Relaxed structures from a DFT study of cyclo[CCH2CHCHCHCH2CH2CH] adsorbed on Si-terminated IrSi(011) (axes b < a < c)

They can include metastable forms and reference structures, such as a clean host or a free molecule. Learned potentials proposed many of the starting structures, and made any amorphous part.

A slab (C8H10Ir48Si48), relaxed in rev-vdW-DF2 with the first 48 atoms held:
114
Lattice="13.176 0 0 -5.5698 11.9409 0 0 0 25" pbc="T T F"
Si 6.923 2.416 6
Si -0.296 2.818 6
Si 2.237 5.401 6
Si 8.194 5.803 6
Si -2.449 8.386 6
Si 3.507 8.788 6
Si 6.04 11.371 6
Si -1.179 11.774 6
Ir 0.398 0.6 6.788
Ir 4.62 2.107 6.788
Ir 8.888 3.585 6.788
Ir -0.066 5.092 6.788
Ir 4.201 6.571 6.788
Ir 8.423 8.078 6.788
Ir -0.485 9.556 6.788
Ir 3.737 11.063 6.788
Ir 6.696 0.194 7.05
Ir 10.963 1.672 7.05
Ir 2.009 3.179 7.05
Ir 6.277 4.657 7.05
Ir -2.677 6.164 7.05
Ir 1.59 7.643 7.05
Ir 5.812 9.15 7.05
Ir -3.096 10.628 7.05
Si 2.703 0.961 7.837
Si 8.66 1.364 7.837
Si 11.193 3.947 7.837
Si 3.973 4.349 7.837
Si 6.506 6.932 7.837
Si -0.713 7.334 7.837
Si 1.82 9.917 7.837
Si 7.777 10.319 7.837
Si 12.434 0.724 8.916
Si 5.215 1.126 8.916
Si 7.747 3.709 8.916
Si 0.528 4.111 8.916
Si 3.061 6.694 8.916
Si 9.018 7.096 8.916
Si -1.625 9.68 8.916
Si 4.331 10.082 8.916
Ir 10.131 0.415 9.704
Ir 1.222 1.894 9.704
Ir 5.444 3.401 9.704
Ir 9.712 4.879 9.704
Ir 0.758 6.386 9.704
Ir 5.025 7.864 9.704
Ir -3.929 9.371 9.704
Ir 0.339 10.849 9.704
Ir 7.521 1.504 9.895
Ir -1.376 2.971 9.907
Ir 2.832 4.499 9.87
Ir 7.108 5.957 9.911
Ir -1.853 7.473 9.908
Ir 2.425 8.94 9.908
Ir 6.64 10.454 9.909
Ir 3.336 0.034 9.988
Si 3.533 2.306 10.704
Si 9.499 2.648 10.719
Si -1.181 5.253 10.717
Si 4.818 5.623 10.742
Si 7.309 8.236 10.741
Si 0.129 8.609 10.727
Si 2.644 11.217 10.712
Si -4.547 11.598 10.734
Si 0.097 2.061 11.915
Si 6.049 2.466 11.887
Si 8.553 5.087 11.88
Si 1.416 5.442 11.859
Si 3.896 8.067 11.886
Si -3.269 8.428 11.891
Si -0.828 11.01 11.885
Si 5.226 11.4 11.875
Ir 2.139 3.228 12.402
Ir 6.818 0.223 12.475
Ir 10.94 1.809 12.548
Ir 6.25 4.786 12.587
Ir -2.554 6.206 12.555
Ir 1.583 7.769 12.565
Ir 5.938 9.19 12.587
Ir -3.141 10.738 12.581
Ir 7.449 11.779 12.744
Ir 4.104 1.209 12.815
Ir 8.32 2.831 12.764
Ir -0.52 4.271 12.759
Ir 3.638 5.812 12.784
Ir 7.97 7.267 12.786
Ir -1.023 8.791 12.79
Ir 3.286 10.257 12.784
Si 9.065 0.603 13.374
Si 10.313 3.993 13.383
Si -0.298 6.546 13.403
Si 5.628 6.968 13.414
Si 8.187 9.548 13.433
Si 0.969 9.95 13.38
Si 4.331 3.615 13.518
Si 1.794 1.015 13.593
H 6.126 1.58 14.638
C 4.157 2.318 14.879
C 5.13 1.31 15.005
H -0.54 11.13 15.359
C 1.79 1.373 15.493
H 2.42 3.405 15.464
H 0.804 1.832 15.69
C 2.879 2.434 15.711
C 5.186 0.119 15.938
H -4.621 11.429 16.149
C 1.867 0.083 16.226
H 6.233 0.068 16.287
H 3.167 2.492 16.773
C -2.693 11.472 16.918
C 4.262 0.07 17.172
H -2.886 10.481 17.339
H 4.242 1.055 17.662
H -0.82 11.339 17.894

A slab (C8H10Ir48Si48), relaxed in rev-vdW-DF2 with the first 48 atoms held:
114
Lattice="13.176 0 0 -5.5698 11.9409 0 0 0 25" pbc="T T F"
Si 6.923 2.416 6
Si -0.296 2.818 6
Si 2.237 5.401 6
Si 8.194 5.803 6
Si -2.449 8.386 6
Si 3.507 8.788 6
Si 6.04 11.371 6
Si -1.179 11.774 6
Ir 0.398 0.6 6.788
Ir 4.62 2.107 6.788
Ir 8.888 3.585 6.788
Ir -0.066 5.092 6.788
Ir 4.201 6.571 6.788
Ir 8.423 8.078 6.788
Ir -0.485 9.556 6.788
Ir 3.737 11.063 6.788
Ir 6.696 0.194 7.05
Ir 10.963 1.672 7.05
Ir 2.009 3.179 7.05
Ir 6.277 4.657 7.05
Ir -2.677 6.164 7.05
Ir 1.59 7.643 7.05
Ir 5.812 9.15 7.05
Ir -3.096 10.628 7.05
Si 2.703 0.961 7.837
Si 8.66 1.364 7.837
Si 11.193 3.947 7.837
Si 3.973 4.349 7.837
Si 6.506 6.932 7.837
Si -0.713 7.334 7.837
Si 1.82 9.917 7.837
Si 7.777 10.319 7.837
Si 12.434 0.724 8.916
Si 5.215 1.126 8.916
Si 7.747 3.709 8.916
Si 0.528 4.111 8.916
Si 3.061 6.694 8.916
Si 9.018 7.096 8.916
Si -1.625 9.68 8.916
Si 4.331 10.082 8.916
Ir 10.131 0.415 9.704
Ir 1.222 1.894 9.704
Ir 5.444 3.401 9.704
Ir 9.712 4.879 9.704
Ir 0.758 6.386 9.704
Ir 5.025 7.864 9.704
Ir -3.929 9.371 9.704
Ir 0.339 10.849 9.704
Ir 7.519 1.499 9.908
Ir -1.374 2.974 9.894
Ir 2.835 4.482 9.911
Ir 7.109 5.958 9.909
Ir -1.854 7.472 9.906
Ir 2.427 8.942 9.908
Ir -2.248 11.932 9.87
Ir 6.668 10.501 9.987
Si 3.502 2.266 10.742
Si 9.489 2.66 10.711
Si -1.174 5.25 10.719
Si 4.816 5.628 10.741
Si 7.305 8.245 10.734
Si 0.132 8.614 10.717
Si 2.619 11.219 10.727
Si -4.532 11.639 10.705
Si 0.119 2.048 11.886
Si 6.106 2.463 11.886
Si 8.563 5.078 11.875
Si 1.437 5.425 11.88
Si 3.891 8.063 11.89
Si -3.302 8.423 11.916
Si -0.796 11.047 11.859
Si 5.199 11.368 11.885
Ir -3.108 10.767 12.404
Ir 10.937 1.796 12.474
Ir -2.543 6.202 12.548
Ir 6.813 0.241 12.565
Ir 2.137 3.21 12.586
Ir 6.26 4.79 12.587
Ir 1.575 7.773 12.556
Ir 5.931 9.157 12.58
Ir 7.968 7.253 12.745
Ir 4.171 1.276 12.783
Ir 8.348 2.837 12.784
Ir -0.51 4.259 12.764
Ir 3.658 5.817 12.786
Ir -1.038 8.798 12.759
Ir 3.272 10.252 12.79
Ir 7.408 11.695 12.815
Si 9.048 0.607 13.379
Si 4.378 3.568 13.414
Si 10.331 3.993 13.373
Si -0.3 6.556 13.383
Si 5.633 6.979 13.432
Si 0.93 9.961 13.403
Si 1.889 0.975 13.517
Si 8.207 9.519 13.596
H -0.707 1.757 14.628
C 0.782 0.275 14.877
C 12.637 0.741 15.001
H 5.175 11.723 15.361
C 8.52 9.674 15.498
H -3.074 11.094 15.468
H -3.83 8.969 15.707
C -4.148 11.106 15.714
C 11.532 0.304 15.938
H 7.146 8.127 16.142
C 7.308 9.208 16.222
H 11.058 1.239 16.289
H -4.219 11.394 16.775
C 6.384 9.899 16.91
C 6.3 11.382 17.169
H 5.558 9.312 17.324
H 7.205 11.77 17.659
H 5.487 11.545 17.892

A slab (C8H10Ir48Si48), relaxed in rev-vdW-DF2 with the first 48 atoms held:
114
Lattice="13.176 0 0 -5.5698 11.9409 0 0 0 25" pbc="T T F"
Si 6.923 2.416 6
Si -0.296 2.818 6
Si 2.237 5.401 6
Si 8.194 5.803 6
Si -2.449 8.386 6
Si 3.507 8.788 6
Si 6.04 11.371 6
Si -1.179 11.774 6
Ir 0.398 0.6 6.788
Ir 4.62 2.107 6.788
Ir 8.888 3.585 6.788
Ir -0.066 5.092 6.788
Ir 4.201 6.571 6.788
Ir 8.423 8.078 6.788
Ir -0.485 9.556 6.788
Ir 3.737 11.063 6.788
Ir 6.696 0.194 7.05
Ir 10.963 1.672 7.05
Ir 2.009 3.179 7.05
Ir 6.277 4.657 7.05
Ir -2.677 6.164 7.05
Ir 1.59 7.643 7.05
Ir 5.812 9.15 7.05
Ir -3.096 10.628 7.05
Si 2.703 0.961 7.837
Si 8.66 1.364 7.837
Si 11.193 3.947 7.837
Si 3.973 4.349 7.837
Si 6.506 6.932 7.837
Si -0.713 7.334 7.837
Si 1.82 9.917 7.837
Si 7.777 10.319 7.837
Si 12.434 0.724 8.916
Si 5.215 1.126 8.916
Si 7.747 3.709 8.916
Si 0.528 4.111 8.916
Si 3.061 6.694 8.916
Si 9.018 7.096 8.916
Si -1.625 9.68 8.916
Si 4.331 10.082 8.916
Ir 10.131 0.415 9.704
Ir 1.222 1.894 9.704
Ir 5.444 3.401 9.704
Ir 9.712 4.879 9.704
Ir 0.758 6.386 9.704
Ir 5.025 7.864 9.704
Ir -3.929 9.371 9.704
Ir 0.339 10.849 9.704
Ir 7.523 1.506 9.912
Ir -1.371 2.976 9.91
Ir 2.837 4.489 9.896
Ir 7.111 5.96 9.913
Ir -1.851 7.478 9.908
Ir 2.428 8.947 9.914
Ir 6.628 10.45 9.895
Ir -2.256 11.925 9.882
Si 3.506 2.268 10.728
Si 9.509 2.651 10.741
Si -1.171 5.258 10.732
Si 7.323 8.241 10.741
Si 0.134 8.619 10.735
Si 2.624 11.231 10.741
Si -4.556 11.608 10.7
Si 4.814 5.633 10.754
Si 0.147 2.104 11.933
Si 6.128 2.5 11.894
Si 8.586 5.125 11.883
Si 1.463 5.486 11.878
Si 3.91 8.11 11.889
Si -3.274 8.489 11.926
Si -0.77 11.092 11.868
Si 5.242 11.444 11.871
Ir 2.163 3.267 12.53
Ir 5.981 9.229 12.547
Ir -3.093 10.829 12.483
Ir 6.842 0.289 12.591
Ir 10.985 1.846 12.577
Ir 6.282 4.83 12.605
Ir -2.525 6.257 12.568
Ir 1.602 7.825 12.595
Ir 7.482 11.804 12.709
Ir 4.164 1.313 12.767
Ir 8.376 2.882 12.803
Ir -0.482 4.321 12.787
Ir 3.689 5.875 12.819
Ir 8.005 7.312 12.785
Ir -1.012 8.855 12.786
Ir 3.312 10.304 12.801
Si 9.101 0.647 13.405
Si 4.38 3.6 13.408
Si 10.36 4.044 13.395
Si -0.277 6.608 13.4
Si 5.674 7.04 13.426
Si 0.968 10.015 13.413
Si 8.219 9.603 13.606
Si 1.844 0.991 13.659
H 6.569 10.979 15.345
C 8.466 10.041 15.409
C 1.908 1.207 15.59
H 2.283 2.245 15.624
H -2.857 8.975 15.604
H -0.212 1.653 15.794
C 7.514 10.865 15.896
C 3.049 0.334 16.047
C -3.391 9.804 16.106
H 3.984 0.884 16.206
C -2.411 10.942 16.227
C 0.597 1.232 16.418
H -1.415 10.596 16.533
C -5.439 11.828 17.013
H -3.595 9.421 17.127
H 0.742 1.936 17.256
H 12.38 0.062 17.582
H -4.676 11.458 17.716

A slab (C8H10Ir48Si48), relaxed in rev-vdW-DF2 with the first 48 atoms held:
114
Lattice="13.176 0 0 -5.5698 11.9409 0 0 0 25" pbc="T T F"
Si 6.923 2.416 6
Si -0.296 2.818 6
Si 2.237 5.401 6
Si 8.194 5.803 6
Si -2.449 8.386 6
Si 3.507 8.788 6
Si 6.04 11.371 6
Si -1.179 11.774 6
Ir 0.398 0.6 6.788
Ir 4.62 2.107 6.788
Ir 8.888 3.585 6.788
Ir -0.066 5.092 6.788
Ir 4.201 6.571 6.788
Ir 8.423 8.078 6.788
Ir -0.485 9.556 6.788
Ir 3.737 11.063 6.788
Ir 6.696 0.194 7.05
Ir 10.963 1.672 7.05
Ir 2.009 3.179 7.05
Ir 6.277 4.657 7.05
Ir -2.677 6.164 7.05
Ir 1.59 7.643 7.05
Ir 5.812 9.15 7.05
Ir -3.096 10.628 7.05
Si 2.703 0.961 7.837
Si 8.66 1.364 7.837
Si 11.193 3.947 7.837
Si 3.973 4.349 7.837
Si 6.506 6.932 7.837
Si -0.713 7.334 7.837
Si 1.82 9.917 7.837
Si 7.777 10.319 7.837
Si 12.434 0.724 8.916
Si 5.215 1.126 8.916
Si 7.747 3.709 8.916
Si 0.528 4.111 8.916
Si 3.061 6.694 8.916
Si 9.018 7.096 8.916
Si -1.625 9.68 8.916
Si 4.331 10.082 8.916
Ir 10.131 0.415 9.704
Ir 1.222 1.894 9.704
Ir 5.444 3.401 9.704
Ir 9.712 4.879 9.704
Ir 0.758 6.386 9.704
Ir 5.025 7.864 9.704
Ir -3.929 9.371 9.704
Ir 0.339 10.849 9.704
Ir 7.524 1.506 9.906
Ir -1.374 2.976 9.912
Ir 2.838 4.49 9.915
Ir 7.11 5.956 9.885
Ir -1.851 7.475 9.908
Ir 2.432 8.945 9.899
Ir 6.641 10.458 9.896
Ir -2.263 11.93 9.91
Si 3.511 2.272 10.746
Si 9.509 2.647 10.73
Si -1.171 5.255 10.734
Si 7.309 8.234 10.725
Si 0.126 8.631 10.723
Si 2.633 11.225 10.724
Si -4.558 11.604 10.749
Si 4.786 5.655 10.767
Si 0.122 2.132 11.889
Si 6.103 2.506 11.911
Si 8.601 5.11 11.859
Si 1.461 5.458 11.878
Si 3.953 8.028 11.927
Si -3.239 8.472 11.886
Si -0.788 11.094 11.879
Si 5.267 11.44 11.877
Ir 6.287 4.856 12.486
Ir 1.587 7.821 12.523
Ir 5.974 9.22 12.53
Ir 6.855 0.276 12.557
Ir 10.977 1.843 12.583
Ir 2.175 3.243 12.577
Ir -2.526 6.247 12.572
Ir -3.09 10.801 12.604
Ir 4.203 1.333 12.777
Ir 8.361 2.872 12.781
Ir -0.484 4.324 12.795
Ir 8 7.28 12.771
Ir -1.006 8.854 12.794
Ir 3.324 10.268 12.77
Ir 7.49 11.835 12.812
Ir 3.644 5.822 12.897
Si 9.099 0.621 13.389
Si 1.87 1.054 13.433
Si 10.346 4.033 13.405
Si -0.28 6.617 13.385
Si 8.192 9.571 13.405
Si 0.986 10.01 13.384
Si 4.476 3.599 13.611
Si 5.753 6.958 13.631
H 3.099 7.702 14.918
H 1.843 5.813 15.132
C 3.692 6.816 15.177
C 2.917 5.665 15.296
C 4.631 3.916 15.45
H 6.74 4.022 15.49
C 5.14 7.171 15.451
H 5.153 8.274 15.522
H 2.521 3.627 15.766
C 5.803 4.275 16.004
C 3.301 4.377 15.98
H 7.067 6.869 16.33
C 6.02 6.688 16.633
H 3.311 4.527 17.074
C 5.9 5.232 17.148
H 5.838 7.354 17.494
H 6.782 5.026 17.775
H 5.019 5.154 17.801

A slab (C8H10Ir48Si48), relaxed in rev-vdW-DF2 with the first 48 atoms held:
114
Lattice="13.176 0 0 -5.5698 11.9409 0 0 0 25" pbc="T T F"
Si 6.923 2.416 6
Si -0.296 2.818 6
Si 2.237 5.401 6
Si 8.194 5.803 6
Si -2.449 8.386 6
Si 3.507 8.788 6
Si 6.04 11.371 6
Si -1.179 11.774 6
Ir 0.398 0.6 6.788
Ir 4.62 2.107 6.788
Ir 8.888 3.585 6.788
Ir -0.066 5.092 6.788
Ir 4.201 6.571 6.788
Ir 8.423 8.078 6.788
Ir -0.485 9.556 6.788
Ir 3.737 11.063 6.788
Ir 6.696 0.194 7.05
Ir 10.963 1.672 7.05
Ir 2.009 3.179 7.05
Ir 6.277 4.657 7.05
Ir -2.677 6.164 7.05
Ir 1.59 7.643 7.05
Ir 5.812 9.15 7.05
Ir -3.096 10.628 7.05
Si 2.703 0.961 7.837
Si 8.66 1.364 7.837
Si 11.193 3.947 7.837
Si 3.973 4.349 7.837
Si 6.506 6.932 7.837
Si -0.713 7.334 7.837
Si 1.82 9.917 7.837
Si 7.777 10.319 7.837
Si 12.434 0.724 8.916
Si 5.215 1.126 8.916
Si 7.747 3.709 8.916
Si 0.528 4.111 8.916
Si 3.061 6.694 8.916
Si 9.018 7.096 8.916
Si -1.625 9.68 8.916
Si 4.331 10.082 8.916
Ir 10.131 0.415 9.704
Ir 1.222 1.894 9.704
Ir 5.444 3.401 9.704
Ir 9.712 4.879 9.704
Ir 0.758 6.386 9.704
Ir 5.025 7.864 9.704
Ir -3.929 9.371 9.704
Ir 0.339 10.849 9.704
Ir 7.519 1.51 9.888
Ir -1.381 2.97 9.907
Ir 2.84 4.5 9.917
Ir 7.115 5.963 9.916
Ir -1.857 7.464 9.903
Ir 6.639 10.459 9.911
Ir -2.256 11.933 9.908
Ir 2.421 8.939 9.988
Si 3.512 2.274 10.728
Si 9.503 2.651 10.747
Si -1.186 5.265 10.729
Si 4.828 5.634 10.74
Si 7.317 8.243 10.747
Si 0.124 8.619 10.733
Si 2.614 11.255 10.702
Si -4.553 11.604 10.734
Si 0.097 2.122 11.873
Si 6.137 2.513 11.873
Si 8.601 5.122 11.891
Si 1.409 5.517 11.891
Si 3.922 8.101 11.87
Si -3.227 8.447 11.88
Si -0.744 11.061 11.91
Si 5.258 11.452 11.888
Ir 6.848 0.305 12.524
Ir 10.97 1.832 12.6
Ir 2.151 3.275 12.562
Ir 6.293 4.834 12.603
Ir -2.527 6.239 12.611
Ir 5.965 9.239 12.592
Ir -3.066 10.788 12.558
Ir -0.508 4.298 12.736
Ir 3.287 10.284 12.713
Ir 4.195 1.332 12.783
Ir 8.37 2.877 12.805
Ir 3.692 5.855 12.8
Ir 8.002 7.315 12.81
Ir 1.663 7.789 12.794
Ir -0.981 8.807 12.754
Ir 7.501 11.827 12.803
Si 9.076 0.611 13.402
Si 1.87 1.055 13.393
Si 4.405 3.613 13.4
Si 10.347 4.029 13.421
Si 5.67 7.023 13.417
Si 8.229 9.595 13.408
Si -0.327 6.575 13.574
Si 0.973 10.078 13.571
C 1.539 7.536 14.781
H 1.167 5.455 14.889
C 0.776 6.419 15.268
H 2.88 9.058 15.398
H -1.282 10.252 15.362
C 0.867 9.844 15.486
C 1.881 8.684 15.692
C -0.569 9.543 15.801
H 1.222 10.756 15.997
H -2.193 8.448 16.505
C -1.1 8.519 16.502
H -0.617 5.511 16.566
C 0.192 6.256 16.662
H 1.942 8.357 16.739
H 0.94 5.792 17.329
C -0.368 7.52 17.361
H 0.442 8.033 17.898
H -1.06 7.173 18.143
